Relaxed crystal structures

Ba2ZrMoO6 (I4/mmm), relaxed in r2SCAN+U:
{"group": "I4/mmm", "cell": {"a": 5.826, "c": 8.394}, "sites": [["Ba", "4d", 0, 0.5, 0.25], ["Mo", "2a", 0, 0, 0], ["Zr", "2b", 0, 0, 0.5], ["O", "4e", 0, 0, 0.2513], ["O", "8h", 0.2447, 0.2447, 0]]}

Ba3ZrMo2O9 (C2), relaxed in r2SCAN+U:
{"group": "C2", "cell": {"a": 10.044, "b": 5.863, "c": 7.145, "beta": 90.87}, "sites": [["Ba", "2a", 0, 0, 0], ["Ba", "4c", 0.1676, 0.4979, 0.6688], ["Zr", "2b", 0, 0.9999, 0.5], ["Mo", "4c", 0.1657, 0.4978, 0.1627], ["O", "2a", 0, 0.5028, 0], ["O", "4c", 0.0824, 0.2461, 0.3311], ["O", "4c", 0.0837, 0.7412, 0.3294], ["O", "4c", 0.1721, 0.9968, 0.6703], ["O", "4c", 0.2477, 0.2568, 0.0028]]}

Pb2ZrMoO6 (C2), relaxed in r2SCAN+U:
{"group": "C2", "cell": {"a": 10.115, "b": 5.827, "c": 5.761, "beta": 124.62}, "sites": [["Pb", "4c", 0.2469, 0, 0.2406], ["Zr", "2a", 0, 0.5513, 0], ["Mo", "2b", 0, 0.0581, 0.5], ["O", "4c", 0.0142, 0.8415, 0.2536], ["O", "4c", 0.0158, 0.3274, 0.2837], ["O", "4c", 0.2494, 0.587, 0.2125]]}

Ba2ZrMoO6 (P4/mmm), relaxed in r2SCAN+U:
{"group": "P4/mmm", "cell": {"a": 5.894, "c": 4.091}, "sites": [["Ba", "2e", 0, 0.5, 0.5], ["Mo", "1a", 0, 0, 0], ["Zr", "1c", 0.5, 0.5, 0], ["O", "1b", 0, 0, 0.5], ["O", "1d", 0.5, 0.5, 0.5], ["O", "4j", 0.2472, 0.2472, 0]]}

Ba2ZrMoO6 (Cm), relaxed in r2SCAN+U:
{"group": "Cm", "cell": {"a": 11.696, "b": 8.324, "c": 5.846, "beta": 90.71}, "sites": [["Ba", "4b", 0, 0.2479, 0], ["Ba", "4b", 0.2499, 0.2497, 0.4983], ["Zr", "2a", 0.498, 0, 0.4991], ["Zr", "2a", 0.7521, 0, 0.9985], ["Mo", "2a", 0.0024, 0, 0.5011], ["Mo", "2a", 0.2469, 0, 0.9983], ["O", "2a", 0.1255, 0, 0.7472], ["O", "2a", 0.1281, 0, 0.2418], ["O", "2a", 0.3694, 0, 0.7512], ["O", "2a", 0.3709, 0, 0.2401], ["O", "2a", 0.6222, 0, 0.7506], ["O", "2a", 0.6239, 0, 0.2522], ["O", "2a", 0.8776, 0, 0.7504], ["O", "2a", 0.8804, 0, 0.2599], ["O", "4b", 0.2497, 0.2511, 0.0004], ["O", "4b", 0.4999, 0.2548, 0.4999]]}
